Relaxed surfaces of IrOs (Pmma)

Miller indices refer to the conventional cell with roughly a = 4.4 Å, b = 2.7 Å, c = 4.7 Å. A slab's termination, or an adsorbate's site, needn't be the most stable one. Unless it was free, the lattice is the bulk crystal's, which may come from another functional.

A (100) slab (4 Ir and 4 Os atoms), relaxed in r2SCAN:
8
Lattice="2.7326 0 0 0 4.7493 0 0 0 20.8985" pbc="T T F"
Ir 1.366 3.935 7.244
Os 0 1.662 7.252
Ir 1.366 0.789 9.368
Os 0 3.174 9.359
Os 0 1.576 11.54
Ir 1.366 3.961 11.53
Os 0 3.088 13.647
Ir 1.366 0.814 13.654

A (100) slab with N added as an adsorbate (16 Ir, 1 N and 16 Os atoms), relaxed in r2SCAN with the first 16 atoms held:
33
Lattice="5.4651 4.7493 0 -5.4651 4.7493 0 0 0 20.8985" pbc="T T F"
Os 0 1.662 6.002
Ir -4.099 3.935 5.994
Ir -1.366 3.935 5.994
Ir 1.366 3.935 5.994
Ir 4.099 3.935 5.994
Os -2.733 6.411 6.002
Os 0 6.411 6.002
Os 2.733 6.411 6.002
Os -2.733 3.174 8.109
Os 0 3.174 8.109
Os 2.733 3.174 8.109
Ir -4.099 5.538 8.118
Ir -1.366 5.538 8.118
Ir 1.366 5.538 8.118
Ir 4.099 5.538 8.118
Os 0 7.923 8.109
Os -0.007 1.59 10.293
Ir -4.088 3.961 10.289
Ir -1.366 3.962 10.254
Ir 1.355 3.961 10.289
Ir 4.099 3.962 10.275
Os -2.72 6.324 10.303
Os -0.013 6.324 10.303
Os 2.739 6.339 10.293
Os 2.703 3.113 12.399
Ir 4.099 5.493 12.396
Ir -4.148 5.579 12.406
Ir 1.416 5.579 12.406
Os 0.03 7.862 12.399
Os -2.823 3.107 12.454
Os 0.091 3.107 12.454
Ir -1.366 5.636 12.484
N -1.366 3.872 13.463

A (100) slab with N added as an adsorbate (16 Ir, 1 N and 16 Os atoms), relaxed in r2SCAN with the first 16 atoms held:
33
Lattice="5.4651 4.7493 0 -5.4651 4.7493 0 0 0 20.8985" pbc="T T F"
Os 0 1.662 6.002
Ir -4.099 3.935 5.994
Ir -1.366 3.935 5.994
Ir 1.366 3.935 5.994
Ir 4.099 3.935 5.994
Os -2.733 6.411 6.002
Os 0 6.411 6.002
Os 2.733 6.411 6.002
Os -2.733 3.174 8.109
Os 0 3.174 8.109
Os 2.733 3.174 8.109
Ir -4.099 5.538 8.118
Ir -1.366 5.538 8.118
Ir 1.366 5.538 8.118
Ir 4.099 5.538 8.118
Os 0 7.923 8.109
Os -0.007 1.582 10.292
Ir -1.366 3.945 10.27
Ir -4.09 3.964 10.276
Ir 1.358 3.964 10.276
Ir 4.099 3.979 10.285
Os -2.734 6.321 10.286
Os 0.002 6.321 10.286
Os 2.739 6.332 10.292
Os 2.692 3.112 12.384
Ir -4.032 5.499 12.408
Ir 1.299 5.499 12.408
Ir -1.366 5.64 12.405
Os 0.04 7.861 12.384
Os -2.854 3.119 12.491
Os 0.121 3.119 12.491
Ir 4.099 5.433 12.493
N -1.366 2.465 13.499

A (100) slab with O added as an adsorbate (16 Ir, 1 O and 16 Os atoms), relaxed in r2SCAN with the first 16 atoms held:
33
Lattice="5.4651 4.7493 0 -5.4651 4.7493 0 0 0 20.8985" pbc="T T F"
Os 0 1.662 6.002
Ir -4.099 3.935 5.994
Ir -1.366 3.935 5.994
Ir 1.366 3.935 5.994
Ir 4.099 3.935 5.994
Os -2.733 6.411 6.002
Os 0 6.411 6.002
Os 2.733 6.411 6.002
Os -2.733 3.174 8.109
Os 0 3.174 8.109
Os 2.733 3.174 8.109
Ir -4.099 5.538 8.118
Ir -1.366 5.538 8.118
Ir 1.366 5.538 8.118
Ir 4.099 5.538 8.118
Os 0 7.923 8.109
Os -0.007 1.595 10.292
Ir -4.082 3.958 10.283
Ir -1.366 3.964 10.269
Ir 1.35 3.958 10.283
Ir 4.099 3.966 10.273
Os -2.719 6.325 10.294
Os -0.013 6.325 10.294
Os 2.74 6.344 10.292
Os 2.688 3.106 12.393
Ir 4.099 5.512 12.398
Ir -4.138 5.572 12.402
Ir 1.406 5.572 12.402
Os 0.045 7.856 12.393
Os -2.837 3.093 12.457
Os 0.105 3.093 12.457
Ir -1.366 5.651 12.473
O -1.366 3.859 13.575

A (100) slab with O added as an adsorbate (16 Ir, 1 O and 16 Os atoms), relaxed in r2SCAN with the first 16 atoms held:
33
Lattice="5.4651 4.7493 0 -5.4651 4.7493 0 0 0 20.8985" pbc="T T F"
Os 0 1.662 6.002
Ir -4.099 3.935 5.994
Ir -1.366 3.935 5.994
Ir 1.366 3.935 5.994
Ir 4.099 3.935 5.994
Os -2.733 6.411 6.002
Os 0 6.411 6.002
Os 2.733 6.411 6.002
Os -2.733 3.174 8.109
Os 0 3.174 8.109
Os 2.733 3.174 8.109
Ir -4.099 5.538 8.118
Ir -1.366 5.538 8.118
Ir 1.366 5.538 8.118
Ir 4.099 5.538 8.118
Os 0 7.923 8.109
Os -0.012 1.589 10.285
Ir -4.099 3.959 10.302
Ir -1.373 3.958 10.271
Ir 1.366 3.959 10.281
Ir 4.106 3.958 10.271
Os -2.721 6.338 10.285
Os -0.003 6.325 10.293
Os 2.736 6.325 10.293
Os -2.675 3.091 12.396
Ir -1.317 5.515 12.412
Ir 4.049 5.515 12.412
Ir -4.099 5.553 12.415
Ir 1.366 5.636 12.41
Os -0.058 7.841 12.396
Os -0.032 3.08 12.46
Os 2.764 3.08 12.46
O 1.366 2.442 13.78
